Relaxed structures: amorphous SiO2/HfO2 with an oxide layer of 75% Ba and 25% Nd

Each slab has the added oxide between SiO2 below and HfO2 above. Learned potentials melted, quenched and relaxed it. DFT then relaxed only its middle, for up to 12 steps.

A slab (Ba6Hf24Nd2O105Si24), relaxed in r2SCAN:
161
Lattice="10.5 0 0 0 10.5 0 0 0 30" pbc="T T F"
O 1.267 0.123 5.462
O 2.345 2.781 5.634
O 0.49 7.967 5.567
O 6.557 0.323 5.657
O 9.202 10.196 5.703
O 3.813 0.568 5.774
O 9.549 5.747 5.955
Si 0.176 9.542 6.034
Si 2.338 1.19 6.092
O 1.743 5.409 6.12
O 5.148 8.707 6.063
O 7.135 4.186 6.28
O 4.388 4.452 6.347
Si 5.132 10.328 6.319
Si 0.481 6.482 6.353
O 7.004 6.656 6.376
Si 2.765 4.144 6.489
Si 7.849 10.387 6.588
Si 8.097 5.47 6.656
Si 6.256 7.944 6.995
Si 5.749 4.013 7.171
O 7.51 8.94 7.258
O 0.181 9.492 7.649
O 1.971 1.234 7.675
O 5.652 2.505 7.725
O 7.8 0.941 7.849
O 5.297 0.058 7.945
O 0.517 6.892 7.927
O 2.685 3.723 8.06
O 8.501 5.274 8.231
O 5.387 7.601 8.325
Si 6.307 1.23 8.496
O 5.978 4.854 8.561
Si 0.326 8.301 8.717
Si 2.272 2.344 8.805
Si 7.305 5.312 9.359
O 1.692 8.231 9.675
O 9.563 8.352 9.73
O 3.52 1.865 9.785
O 1.015 2.472 9.758
Si 5.657 7.717 9.894
O 6.502 1.539 10.062
O 6.887 6.668 10.147
O 4.206 7.444 10.509
O 6.22 9.115 10.486
O 7.773 4.371 10.585
Si 2.637 7.527 10.811
O 2.28 5.984 11.184
Si 3.251 1.911 11.378
Si 9.657 8.383 11.352
Si 6.277 1.59 11.66
O 0.139 9.647 11.704
Ba 10.161 2.241 11.762
O 10.198 6.929 11.837
O 2.252 0.723 11.921
O 2.643 3.33 11.871
Si 6.734 9.183 12.048
O 4.725 1.734 12.05
O 2.486 8.519 12.124
O 8.274 8.625 12.108
Si 7.419 4.37 12.176
O 6.896 0.286 12.361
O 7.229 2.74 12.364
Si 2.419 4.86 12.354
Si 1.568 9.835 12.474
O 6.134 5.108 12.733
O 8.806 4.853 12.915
O 0.886 4.812 12.979
Si 10.131 5.87 13.074
O 5.859 8.396 13.061
O 3.565 5.247 13.4
O 9.708 1.292 14.124
Si 5.085 4.981 14.087
O 1.376 9.882 14.051
O 10.119 6.611 14.472
O 5.269 3.546 14.744
Ba 3.906 8.428 14.691
O 5.363 6.265 14.987
Ba 7.371 1.71 15.102
Ba 7.534 7.453 15.106
Hf 0.469 0.698 15.503
O 6.425 9.734 15.609
O 1.448 2.311 15.734
O 2.496 6.663 16.196
Ba 0.269 4.401 16.33
Nd 0.622 7.89 16.393
O 1.763 9.835 16.545
O 9.541 10.171 16.799
O 4.151 0.434 16.912
O 8.837 2.823 16.89
Ba 3.727 2.947 16.977
O 9.267 6.73 17.13
Hf 5.744 9.911 17.361
O 4.426 8.365 17.729
O 5.038 5.112 17.793
Hf 3.554 6.419 17.928
O 6.955 0.967 18.244
Hf 2.814 10.038 18.231
O 7.184 8.522 18.288
O 2.136 4.996 18.353
O 1.952 1.311 18.48
O 1.913 8.098 18.521
Hf 8.602 10.106 18.573
O 7.698 4.83 18.703
Hf 8.567 2.953 18.796
Hf 8.52 6.753 18.957
O 10.39 3.476 19.311
O 9.592 8.616 19.407
O 9.524 1.115 19.478
O 4.616 10.404 19.505
O 4.965 2.98 19.566
Hf 5.824 4.798 19.69
O 10.203 6.247 19.892
O 4.497 6.313 19.881
Hf 0.908 1.514 20.087
Hf 1.205 4.827 20.093
Nd 5.56 8.287 20.119
Hf 5.953 1.323 20.17
Hf 0.845 8.089 20.208
O 1.712 10.034 20.442
O 7.357 2.881 20.536
O 7.178 6.585 20.536
O 7.238 10.169 20.593
O 2.048 3.062 20.697
O 2.069 6.58 20.727
O 0.818 1.303 22.275
O 6.064 1.309 22.28
O 0.809 4.807 22.278
O 6.061 4.803 22.265
O 0.811 8.297 22.28
O 6.064 8.299 22.273
O 3.342 1.301 22.474
O 8.591 1.305 22.468
O 3.335 4.803 22.467
O 8.589 4.806 22.477
O 3.339 8.301 22.468
O 8.59 8.306 22.481
Hf 2.226 3.052 22.758
Hf 7.475 3.056 22.758
Hf 2.221 6.552 22.762
Hf 7.477 6.554 22.759
Hf 2.227 10.051 22.759
Hf 7.478 10.055 22.764
Hf 4.812 4.802 23.85
Hf 4.81 1.302 23.863
Hf 10.062 1.305 23.857
Hf 10.06 4.804 23.866
Hf 4.81 8.3 23.856
Hf 10.062 8.304 23.867
O 0.855 3.056 24.23
O 6.104 3.059 24.23
O 6.103 6.549 24.226
O 0.854 6.555 24.24
O 0.855 10.054 24.23
O 6.104 10.052 24.231
O 3.664 3.054 24.284
O 8.913 3.053 24.287
O 3.663 6.552 24.283
O 8.912 6.555 24.292
O 3.664 10.05 24.287
O 8.915 10.061 24.292

A slab (Ba6Hf24Nd2O105Si24), relaxed in r2SCAN:
161
Lattice="10.5 0 0 0 10.5 0 0 0 30" pbc="T T F"
O 7.506 3.908 5.284
O 5.923 6.235 5.474
O 10.264 2.8 5.562
Si 6.281 4.722 6.045
Si 8.931 3.667 6.071
O 4.933 3.802 6.117
O 3.517 6.931 6.103
O 5.306 8.948 6.116
O 1.143 0.468 6.192
O 2.437 2.69 6.198
Si 5.055 7.336 6.34
O 4.754 1.205 6.41
O 9.44 5.187 6.38
Si 0.943 2.064 6.477
O 1.452 8.335 6.598
Si 3.985 2.627 6.747
O 1.377 5.684 6.923
Si 2.263 7.018 7.106
Si 4.836 10.209 7.074
Si 1.723 9.815 7.177
O 8.547 2.899 7.453
O 6.855 5.044 7.535
O 3.308 9.922 7.502
Si 10.419 5.594 7.602
O 5.298 7.05 7.927
O 0.447 2.175 8.047
O 3.798 2.827 8.351
O 10.167 6.987 8.378
O 5.816 10.239 8.38
Si 6.586 6.3 8.519
Si 9.658 3 8.632
O 7.691 7.498 8.584
O 1.031 9.946 8.598
O 2.628 7.058 8.687
O 10.247 4.505 8.784
Si 9.077 7.617 9.413
O 9.576 9.084 9.825
Si 4.16 2.61 9.917
O 6.473 5.566 9.944
O 4.088 8.984 9.94
Si 5.132 10.198 9.868
O 9.035 2.393 9.962
Si 3.03 7.805 10.059
Si 0.582 9.621 10.132
O 4.241 0.998 10.222
O 5.725 3.07 10.197
O 1.641 8.452 10.674
O 3.192 3.419 10.816
O 8.879 6.871 10.839
O 3.819 6.688 10.94
O 6.262 9.928 10.946
Si 6.29 4.338 10.98
O 0.447 0.245 11.298
Si 8.529 2.43 11.498
O 7.678 3.818 11.705
Ba 1.37 4.402 11.905
O 6.455 7.315 11.875
O 7.731 1.162 12.013
Si 5.024 6.587 12.058
O 5.412 4.989 12.196
Si 8.066 7.426 12.176
Si 7.093 10.187 12.315
O 9.87 2.528 12.398
O 8.27 9.047 12.386
Si 0.373 1.177 12.721
O 1.785 1.854 12.94
O 4.377 7.25 13.35
O 8.662 6.648 13.413
O 1.877 6.149 13.546
Ba 3.531 0.2 13.63
O 6.184 10.161 13.622
O 10.221 0.448 13.996
Si 3.015 6.996 14.229
Ba 7.814 4.649 14.654
O 2.542 8.494 14.689
Ba 10.25 8.339 14.884
O 3.604 6.413 15.635
O 7.185 1.746 15.731
O 6.542 7.242 15.745
O 4.247 1.262 15.924
Nd 6.459 9.589 15.938
O 5.85 4.407 16.149
Nd 9.562 1.394 16.188
O 1.499 1.98 16.409
O 1.013 6.97 16.551
Hf 5.318 6.202 16.799
Hf 2.575 8.042 16.839
O 1.356 9.691 16.782
O 8.604 9.783 16.768
Si 3.003 1.759 16.917
Hf 5.758 2.504 16.862
O 8.898 3.642 17.011
O 4.517 8.984 17.025
Ba 1.213 4.633 17.241
O 3.686 3.153 17.424
O 3.592 6.471 18.143
O 6.193 0.805 18.191
O 3.099 0.786 18.281
O 6.644 6.027 18.401
O 9.976 0.84 18.463
O 9.676 5.823 18.467
O 6.634 8.854 18.628
O 6.249 3.3 18.741
Hf 8.121 4.559 18.656
Hf 1.285 10.211 18.681
Hf 8.546 9.649 18.847
Hf 4.743 9.839 18.892
O 2.685 8.773 19.015
O 10.396 8.719 19.065
O 0.948 3.334 19.535
Hf 6.705 1.782 20.008
O 8.436 3.05 19.992
Ba 3.424 3.17 20.023
Hf 9.975 6.946 20.029
Hf 10.213 2.054 20.134
Hf 3.26 7.041 20.052
Hf 6.566 7.226 20.058
O 8.336 8.21 20.277
O 4.838 8.372 20.296
O 8.227 0.488 20.418
O 1.391 6.221 20.45
O 4.982 0.745 20.496
O 1.165 0.608 20.553
O 8.218 5.748 20.554
O 4.795 5.793 20.576
O 3.067 1.828 22.209
O 6.568 1.832 22.209
O 10.069 1.827 22.21
O 3.066 7.076 22.192
O 6.564 7.08 22.192
O 10.07 7.076 22.196
O 3.067 4.546 22.393
O 10.071 4.546 22.391
O 6.569 4.551 22.395
O 3.067 9.801 22.4
O 6.569 9.805 22.403
O 10.067 9.8 22.399
Hf 1.317 0.415 22.691
Hf 4.817 0.415 22.691
Hf 8.319 0.416 22.693
Hf 1.32 5.663 22.674
Hf 4.817 5.662 22.674
Hf 8.321 5.662 22.672
Hf 3.068 3.078 23.791
Hf 6.569 3.08 23.79
Hf 10.07 3.08 23.79
Hf 3.066 8.322 23.782
Hf 6.567 8.322 23.782
Hf 10.067 8.324 23.783
O 4.816 7.025 24.15
O 8.316 7.028 24.145
O 1.321 1.781 24.167
O 4.819 1.78 24.166
O 8.319 1.783 24.168
O 1.318 4.225 24.209
O 4.817 4.223 24.207
O 8.321 4.225 24.205
O 1.321 7.027 24.151
O 1.315 9.468 24.213
O 4.816 9.466 24.211
O 8.318 9.468 24.215

A slab (Ba6Hf24Nd2O105Si24), relaxed in r2SCAN:
161
Lattice="10.5 0 0 0 10.5 0 0 0 30" pbc="T T F"
O 0.204 5.249 5.425
O 2.096 7.242 5.559
O 9.776 2.42 5.68
O 7.091 1.838 5.826
O 10 7.893 5.781
O 7.37 8.236 5.764
O 4.869 7.239 5.894
O 8.949 10.359 5.889
Si 0.604 6.722 6.046
Si 8.625 1.405 6.312
Si 10.411 3.842 6.262
O 4.255 3.054 6.43
Si 3.409 7.758 6.403
Si 8.78 8.806 6.362
O 3.461 9.398 6.428
Si 6.324 7.329 6.616
Si 5.748 2.313 6.713
O 1.421 3.504 6.845
O 7.015 5.874 6.805
O 5.224 0.851 7.234
O 9.135 4.276 7.175
O 2.651 1.291 7.421
Si 2.862 2.906 7.352
Si 3.783 0.12 7.459
O 6.499 3.457 7.585
Si 7.624 4.631 7.629
O 0.657 6.54 7.663
O 3.221 7.095 7.881
O 8.755 1.414 7.955
O 8.639 8.682 8.011
O 6.136 8.044 8.08
Si 1.826 6.92 8.705
O 3.176 3.6 8.81
O 3.758 9.966 8.92
Si 7.291 8.768 8.97
O 7.843 4.937 9.193
O 7.026 10.352 9.218
Si 7.949 1.227 9.394
O 5.232 4.883 9.393
O 1.846 8.245 9.644
O 2.278 5.725 9.696
O 6.9 2.456 9.796
Si 3.619 4.764 9.795
Si 6.566 4.064 9.971
Si 3.124 9.197 10.178
O 7.115 8.021 10.428
O 9.048 1.145 10.536
O 4.437 8.531 10.925
O 2.402 10.168 11.176
O 3.728 4.582 11.378
O 6.394 4.213 11.584
Ba 9.267 5.852 11.604
Si 5.867 8.009 11.566
O 9.767 3.514 11.686
Si 9.627 1.923 11.917
O 5.492 6.518 12.025
O 0.682 1.403 12.079
Si 5.058 4.974 12.314
Si 2.094 0.68 12.414
O 3.241 1.734 12.673
O 6.424 8.782 12.861
O 8.709 1.456 13.136
Ba 5.808 1.85 13.416
O 0.455 6.747 13.476
Ba 1.677 3.724 13.662
O 4.611 4.525 13.724
O 1.89 10.142 13.676
O 8.664 5.689 14.096
O 8.821 8.232 14.13
Ba 2.734 7.777 14.402
Si 7.246 8.668 14.385
Si 9.745 6.905 14.563
O 7.198 3.542 14.765
O 7.074 10.163 14.976
O 1.182 1.809 15.105
Si 1.567 0.253 15.225
Si 8.476 4.454 15.176
O 9.814 3.589 15.265
O 6.588 7.533 15.295
Nd 9.158 1.252 15.422
O 0.273 10.02 15.816
O 4.886 2.165 15.909
O 10.251 6.576 16.046
O 2.899 0.02 16.076
O 4.245 8.34 16.292
O 4.975 5.107 16.473
Hf 6.146 3.524 16.587
Nd 5.283 0.104 16.733
O 8.023 5.03 16.656
O 7.446 1.781 16.917
Hf 5.446 6.934 16.912
Ba 2.311 2.189 17.709
Hf 9.733 5.505 17.873
Ba 2.398 8.929 18.251
O 0.948 4.277 18.449
O 9.179 3.333 18.505
O 3.957 6.723 18.494
O 9.12 7.451 18.523
O 6.388 7.632 18.522
O 6.373 3.471 18.613
O 6.589 0.025 18.746
O 9.172 0.121 18.677
O 4.036 0.566 18.709
O 1.06 6.806 18.681
Hf 7.754 1.937 18.968
O 3.66 3.718 19.064
Hf 7.92 8.929 19.146
Hf 2.556 5.415 19.293
O 9.396 5.435 19.917
Hf 5.154 0.003 20.244
Hf 10.317 3.585 20.204
Hf 5.256 3.915 20.291
Hf 5.141 7.182 20.251
Hf 10.371 7.258 20.28
O 4.022 8.852 20.294
Hf 10.268 0.231 20.401
O 1.106 1.853 20.453
O 9.02 1.925 20.626
O 1.098 9.06 20.602
O 6.18 1.944 20.662
O 6.444 5.484 20.71
O 9.116 8.921 20.705
O 1.213 5.387 20.836
O 3.93 5.569 20.769
O 6.521 8.899 20.753
O 0.011 0.193 22.4
O 5.26 0.192 22.401
O 0.011 3.691 22.397
O 5.26 3.692 22.403
O 0.01 7.198 22.399
O 5.261 7.191 22.399
O 2.539 0.197 22.594
O 7.789 0.19 22.6
O 2.539 3.695 22.596
O 7.787 3.689 22.596
O 2.538 7.197 22.591
O 7.788 7.193 22.598
Hf 1.425 1.946 22.882
Hf 6.673 1.939 22.886
Hf 1.424 5.447 22.88
Hf 6.674 5.441 22.884
Hf 1.422 8.947 22.88
Hf 6.674 8.942 22.885
Hf 4.008 0.193 23.986
Hf 9.262 0.191 23.988
Hf 4.01 3.694 23.987
Hf 9.261 3.691 23.983
Hf 4.008 7.195 23.983
Hf 9.261 7.194 23.985
O 0.056 1.945 24.356
O 2.863 1.946 24.411
O 5.305 1.942 24.359
O 8.114 1.942 24.413
O 0.057 5.446 24.353
O 2.864 5.447 24.407
O 5.307 5.446 24.359
O 8.116 5.441 24.408
O 0.052 8.947 24.355
O 2.858 8.946 24.41
O 5.299 8.942 24.353
O 8.11 8.943 24.418

A slab (Ba6Hf24Nd2O105Si24), relaxed in r2SCAN:
161
Lattice="10.5 0 0 0 10.5 0 0 0 30" pbc="T T F"
O 7.592 0.254 5.506
O 5.003 0.852 5.497
O 8.409 8.034 5.512
O 10.147 10.115 5.732
O 2.281 0.068 5.783
O 4.732 4.597 5.946
O 7.334 5.437 5.884
Si 8.635 9.6 6.034
O 6.743 2.852 6.052
Si 6.46 1.243 6.167
O 3.147 2.494 6.25
O 2.041 4.934 6.22
Si 3.574 0.929 6.295
O 9.927 5.965 6.317
Si 8.407 6.592 6.342
Si 6.264 4.363 6.502
Si 3.355 4.049 6.635
Si 0.918 10.482 6.681
Si 0.693 5.272 7.088
O 0.814 1.424 7.403
O 8.428 9.501 7.643
O 3.861 0.274 7.771
O 6.341 0.931 7.759
O 0.218 3.897 7.753
O 7.872 6.981 7.834
O 0.94 9.397 7.885
O 5.873 8.886 7.95
O 6.105 4.55 8.133
O 3.555 4.084 8.261
O 1.153 6.205 8.315
Si 7.405 8.448 8.339
Si 5.293 10.36 8.412
Si 0.314 2.493 8.494
O 9.287 2.164 8.887
Si 4.897 4.13 9.174
Si 0.911 9.263 9.501
O 1.269 2.564 9.808
Si 1.318 6.464 9.894
O 7.417 8.673 9.926
O 5.237 0.099 10.001
O 5.063 2.736 9.973
O 1.808 7.997 9.97
O 1.638 0.026 10.146
O 9.94 9.142 10.161
O 4.903 5.27 10.348
Si 8.805 2.179 10.441
O 7.346 1.556 10.465
O 2.405 5.531 10.669
Si 5.764 1.489 10.775
O 10.487 6.203 10.752
Si 1.147 1.332 10.928
O 8.683 3.697 11.035
Si 8.577 8.996 11.061
O 10.022 1.404 11.235
Si 3.8 5.543 11.474
O 8.547 7.55 11.815
O 8.084 10.035 12.126
O 1.984 1.58 12.232
Si 9.88 6.751 12.195
O 5.444 1.236 12.299
Ba 5.612 8.994 12.275
O 4.074 6.842 12.439
Si 8.375 4.095 12.603
Ba 0.993 3.815 12.7
O 3.62 4.583 12.823
O 6.842 4.538 12.874
O 9.351 5.386 12.918
O 0.396 7.447 13.172
O 8.956 2.959 13.536
Si 3.817 5.943 13.886
Ba 3.754 1.812 14.208
O 3.941 9.343 14.373
Ba 7.657 1.024 14.466
Si 6.426 4.526 14.491
O 5.241 5.737 14.635
O 2.591 6.326 14.766
O 5.887 3.108 14.909
O 6.492 8.828 14.854
Ba 1.496 8.912 15.03
O 1.453 3.168 15.054
O 7.633 5.203 15.326
Si 5.088 9.339 15.506
Ba 10.491 5.602 15.554
O 5.267 0.329 16.115
O 2.199 0.678 16.249
Nd 7.003 7.076 16.345
O 9.687 0.843 16.376
Hf 0.856 2.128 16.565
O 9.233 7.642 16.65
O 4.817 8.28 16.776
O 10.012 3.632 17.006
Nd 3.85 0.718 17.874
O 2.464 2.782 18.098
Hf 9.032 0.561 18.218
O 5.278 5.797 18.159
O 7.77 9.325 18.233
O 5.177 2.615 18.256
O 2.705 5.855 18.307
O 2.713 9.082 18.262
O 7.975 2.385 18.411
O 7.925 5.894 18.372
O 10.442 5.933 18.369
Hf 3.947 7.465 18.462
Hf 9.343 7.689 18.648
Hf 4.074 4.198 18.682
Hf 9.208 4.212 18.666
O 10.361 9.541 18.741
O 0.122 1.651 18.798
O 5.501 0.484 19.701
O 5.494 7.789 19.724
Hf 6.538 2.351 19.802
Hf 1.501 2.469 19.898
Hf 1.341 5.856 19.854
Hf 6.599 5.89 19.882
Hf 1.521 9.23 19.862
Hf 6.72 9.445 19.942
O 0.221 4.08 20.039
O 2.44 0.621 20.239
O 5.43 4.192 20.185
O 0.313 7.581 20.164
O 8.044 0.578 20.328
O 2.788 4.136 20.334
O 2.823 7.555 20.32
O 8.002 7.615 20.345
O 7.919 4.159 20.353
O 1.585 2.366 21.992
O 6.833 2.369 22.003
O 1.582 5.87 21.996
O 6.829 5.872 22.009
O 1.58 9.361 21.992
O 6.827 9.365 22.005
O 4.113 2.365 22.193
O 9.36 2.367 22.197
O 4.112 5.865 22.19
O 9.358 5.867 22.197
O 4.109 9.363 22.198
O 9.356 9.362 22.201
Hf 3 0.614 22.475
Hf 8.248 0.615 22.486
Hf 2.998 4.114 22.474
Hf 8.246 4.115 22.489
Hf 2.995 7.613 22.477
Hf 8.242 7.615 22.491
Hf 0.338 2.363 23.58
Hf 5.583 2.364 23.586
Hf 0.333 5.864 23.582
Hf 5.577 5.864 23.59
Hf 0.336 9.361 23.581
Hf 5.581 9.363 23.59
O 1.631 0.611 23.945
O 1.631 4.11 23.949
O 4.436 0.616 24.009
O 6.878 0.616 23.957
O 9.691 0.615 24.009
O 4.434 4.117 24.006
O 6.878 4.112 23.964
O 9.69 4.117 24.011
O 1.631 7.616 23.956
O 4.434 7.611 24.009
O 6.878 7.619 23.969
O 9.689 7.612 24.013

A slab (Ba6Hf24Nd2O105Si24), relaxed in r2SCAN:
161
Lattice="10.5 0 0 0 10.5 0 0 0 30" pbc="T T F"
O 1.678 7.81 5.42
O 2.26 10.498 5.653
O 1.025 2.388 5.863
O 1.518 5.007 5.918
O 9.948 6.637 5.885
O 4.038 8.484 6.072
O 7.526 5.428 6.191
Si 1.042 6.544 6.202
Si 2.509 8.99 6.178
Si 2.102 1.363 6.528
O 3.497 2.172 6.518
O 5.747 3.474 6.593
Si 0.705 3.779 6.638
O 9.637 4.157 6.611
O 5.216 6.1 6.553
O 5.687 0.768 6.678
Si 9.001 5.64 6.74
Si 6.244 4.941 7.039
Si 4.978 2.168 7.132
Si 4.938 7.596 7.081
O 6.199 8.6 7.353
O 2.074 9.091 7.731
O 1.365 6.654 7.801
Si 6.011 10.142 7.819
O 1.629 1.094 8.076
O 0.963 3.523 8.24
O 8.922 6.267 8.232
O 4.189 7.248 8.449
O 7.383 0.137 8.487
O 9.574 1.588 8.536
O 6.573 4.87 8.646
Si 1.471 7.997 8.726
O 4.911 2.234 8.775
O 4.709 10.22 8.845
Si 0.591 2.062 8.88
O 10.448 8.305 9.153
Si 8.236 1.189 9.355
O 7.326 2.501 9.402
Si 9.4 7.126 9.506
Si 4.566 1.004 9.812
Si 7.05 3.98 9.91
Si 3.864 7.315 10.026
O 2.322 7.818 10.081
O 8.096 7.644 10.35
O 3.12 0.895 10.516
O 0.859 2.142 10.463
O 10.255 6.19 10.529
O 3.252 3.42 10.637
O 8.461 4.371 10.583
O 3.934 5.841 10.628
O 8.632 0.722 10.869
O 5.626 0.987 11.036
O 5.877 4.092 11.044
O 4.74 8.225 11.011
Si 2.34 2.176 11.13
Si 4.292 4.449 11.318
Si 9.489 5.177 11.545
Si 8.085 7.605 11.992
Si 8.511 1.07 12.458
O 0.096 4.569 12.493
O 8.438 6.076 12.46
O 9.285 8.555 12.467
Si 5.606 0.694 12.641
Si 5.08 8.262 12.616
O 2.18 2.204 12.706
O 6.678 7.947 12.668
O 8.587 2.605 12.877
O 4.089 4.497 12.904
O 7.153 0.406 13.043
O 4.814 9.831 13.025
O 9.718 0.413 13.407
O 4.978 1.863 13.501
Ba 1.8 6.512 13.549
O 4.237 7.414 13.649
Si 9.91 9.278 13.792
Ba 6.783 4.207 13.905
Nd 0.236 2.821 13.95
O 0.946 8.97 13.986
Hf 3.412 3.05 14.291
O 2.008 4.347 14.919
O 8.953 8.933 15.059
Ba 3.028 9.89 15.241
O 2.132 1.768 15.282
O 4.751 3.562 15.645
O 8.153 5.82 15.605
O 10.017 3.271 16.072
O 7.282 3.064 16.272
O 2.421 7.664 16.346
Ba 8.573 0.849 16.39
Ba 4.602 6.213 16.457
Hf 8.364 7.706 16.634
Hf 8.619 4.465 16.963
Nd 1.72 3.03 17.183
O 6.552 7.829 17.18
Hf 5.441 2.865 17.462
O 3.723 1.517 17.729
O 9.363 6.372 17.797
O 9.047 9.215 17.888
O 6.555 1.133 17.966
O 3.752 4.14 17.958
O 6.743 4.717 18.024
O 1.501 10.067 18.121
Hf 2.199 8.086 18.216
O 10.131 1.412 18.518
O 10.136 4.181 18.746
O 3.788 9.191 18.727
O 3.203 6.499 18.846
Hf 3.119 0.481 19.292
Hf 10.243 9.917 19.338
O 0.473 7.938 19.407
O 5.533 2.917 19.613
O 1.905 2.972 19.587
Hf 10.156 6.07 19.637
Hf 3.224 4.721 19.807
Ba 5.833 8.141 19.752
Hf 6.798 1.278 19.885
Hf 10.416 2.569 20.044
Hf 6.829 4.427 19.982
O 8.181 2.862 20.109
O 8.493 0.18 20.364
O 4.993 0.382 20.377
O 1.279 0.551 20.439
O 1.405 5.475 20.448
O 5.084 5.484 20.443
O 8.339 5.809 20.428
O 3.201 4.187 22.065
O 6.703 4.187 22.066
O 10.204 4.189 22.068
O 3.203 9.437 22.054
O 6.7 9.44 22.055
O 10.203 9.442 22.053
O 3.202 1.463 22.249
O 10.203 6.714 22.248
O 6.702 1.464 22.252
O 10.202 1.468 22.25
O 3.203 6.711 22.26
O 6.704 6.712 22.258
Hf 1.452 0.349 22.536
Hf 4.951 0.347 22.534
Hf 8.452 0.35 22.535
Hf 1.452 5.597 22.549
Hf 4.953 5.597 22.55
Hf 8.453 5.596 22.55
Hf 3.203 2.929 23.644
Hf 6.702 2.929 23.646
Hf 10.203 2.93 23.648
Hf 3.203 8.185 23.641
Hf 6.704 8.186 23.641
Hf 10.203 8.184 23.635
O 1.454 4.223 24.021
O 4.951 4.223 24.019
O 8.451 4.222 24.023
O 1.451 9.475 24.007
O 4.95 9.476 24.008
O 8.449 9.475 24.004
O 1.452 1.78 24.067
O 4.951 1.781 24.065
O 8.452 1.78 24.069
O 1.448 7.035 24.07
O 4.953 7.036 24.073
O 8.456 7.037 24.07

A slab (Ba6Hf24Nd2O105Si24), relaxed in r2SCAN:
161
Lattice="10.5 0 0 0 10.5 0 0 0 30" pbc="T T F"
O 0.426 2.668 5.33
O 5.72 2.302 5.395
O 3.056 2.138 5.452
O 8.345 2.953 5.483
O 6.562 4.777 5.961
Si 6.883 3.196 6.09
Si 4.426 1.811 6.243
Si 9.728 3.36 6.191
Si 1.737 2.535 6.286
O 10.031 4.957 6.316
O 4.343 6.039 6.285
O 3.531 8.483 6.363
O 1.696 6.511 6.464
O 4.562 0.267 6.62
Si 3.181 6.99 6.865
Si 5.746 5.693 7.01
O 1.871 3.975 7.054
Si 0.891 5.282 7.156
O 1.403 1.349 7.362
O 6.633 6.939 7.498
Si 4.098 9.515 7.486
O 4.299 2.592 7.666
O 6.863 2.815 7.685
O 9.836 2.84 7.745
O 9.449 0.381 8.22
Si 0.095 1.511 8.318
O 5.412 4.876 8.371
O 5.341 8.984 8.375
Si 5.512 3.273 8.485
O 3.284 7.019 8.5
O 7.892 8.933 8.547
O 2.936 9.624 8.638
O 0.522 5.616 8.694
Si 6.588 8.017 8.702
Si 8.289 10.346 9.154
Si 2.78 8.225 9.537
O 0.425 1.652 9.88
O 1.229 7.852 9.884
O 5.397 2.723 9.979
Si 0.763 6.295 10.147
O 6.525 7.479 10.158
O 7.73 0.671 10.3
O 2.931 1.635 10.628
O 2.019 5.598 10.926
O 9.851 6.001 10.86
O 3.606 8.285 10.927
Si 1.416 1.777 11.17
Si 4.313 2.367 11.151
Ba 8.382 3.297 11.247
O 6.77 5.104 11.331
Si 6.764 6.65 11.516
O 1.178 3.282 11.746
O 3.785 3.781 11.765
Si 2.315 4.425 11.996
O 5.04 1.345 12.098
O 0.96 0.774 12.342
O 8.063 7.203 12.338
O 5.489 7.109 12.447
Si 4.226 8.094 12.429
Si 9.509 6.394 12.468
O 0.254 7.259 12.888
O 4.579 9.502 13.087
O 9.191 1.842 13.319
O 9.256 5.054 13.303
O 6.904 2.97 13.445
O 3.149 7.373 13.443
Si 5.14 0.508 13.499
O 2.22 4.881 13.538
Si 10.343 0.733 13.616
O 9.691 9.8 13.62
O 6.772 0.369 13.801
Si 7.667 1.753 14.084
Nd 1.172 8.753 14.223
Ba 6.651 5.28 14.339
Si 2.851 6.08 14.483
O 4.304 1.095 14.681
O 0.749 0.894 14.98
O 4.129 5.607 15.278
O 1.603 6.596 15.387
Ba 10.454 4.278 15.526
O 8.105 1.68 15.613
Ba 8.015 9.415 15.978
O 10.377 8.797 16.063
O 8.028 4.228 16.299
O 7.033 6.88 16.381
Ba 4.175 2.733 16.595
O 2.292 9.055 16.572
Hf 0.994 0.103 16.95
Ba 4.618 7.651 17.183
O 9.853 6.314 17.337
Hf 0.953 7.482 17.286
O 9.572 0.803 17.541
Hf 8.022 2.544 17.503
O 6.244 1.38 17.582
Hf 7.942 5.779 17.726
O 2.135 1.426 17.762
O 2.368 6.291 18.091
O 9.69 3.597 18.365
O 6.921 4.036 18.543
O 0.39 9.14 18.696
O 3.497 3.759 18.896
O 7.518 9.577 18.946
O 6.93 6.814 19.124
O 4.052 10.225 19.081
Hf 5.957 0.418 19.321
Hf 9.404 0.429 19.498
O 7.905 1.72 19.648
O 4.363 7.18 19.633
Hf 3.196 5.487 19.805
Nd 2.868 1.864 20
O 0.313 1.696 20.147
Hf 10.337 3.625 20.25
O 5.321 1.954 20.381
O 9.243 7.16 20.352
Hf 7.484 8.132 20.415
Hf 6.673 3.509 20.471
Hf 3.619 8.756 20.51
O 2.002 7.185 20.604
Hf 0.359 8.232 20.601
O 1.647 4.407 20.778
O 8.631 4.293 20.963
O 5.234 4.731 20.966
O 5.561 9.459 20.956
O 9.043 9.648 20.997
O 1.871 9.825 20.974
O 0.076 3.228 22.62
O 3.579 3.228 22.617
O 7.086 3.226 22.62
O 0.076 8.479 22.609
O 3.578 8.48 22.61
O 7.082 8.475 22.612
O 0.076 0.506 22.804
O 3.58 0.506 22.806
O 7.079 0.503 22.801
O 0.074 5.753 22.812
O 3.576 5.752 22.813
O 7.079 5.752 22.812
Hf 1.824 4.639 23.102
Hf 5.327 4.64 23.104
Hf 8.826 4.635 23.107
Hf 1.826 9.892 23.09
Hf 5.328 9.889 23.093
Hf 8.828 9.886 23.09
Hf 0.076 1.971 24.199
Hf 3.579 1.975 24.199
Hf 7.08 1.968 24.199
Hf 0.075 7.227 24.196
Hf 3.575 7.228 24.196
Hf 7.077 7.225 24.198
O 1.827 0.825 24.618
O 5.332 0.824 24.622
O 8.826 0.819 24.62
O 1.829 3.266 24.574
O 5.326 3.266 24.573
O 8.828 3.263 24.582
O 1.824 6.078 24.626
O 5.327 6.08 24.626
O 8.825 6.076 24.629
O 1.824 8.519 24.562
O 5.323 8.521 24.568
O 8.827 8.518 24.568
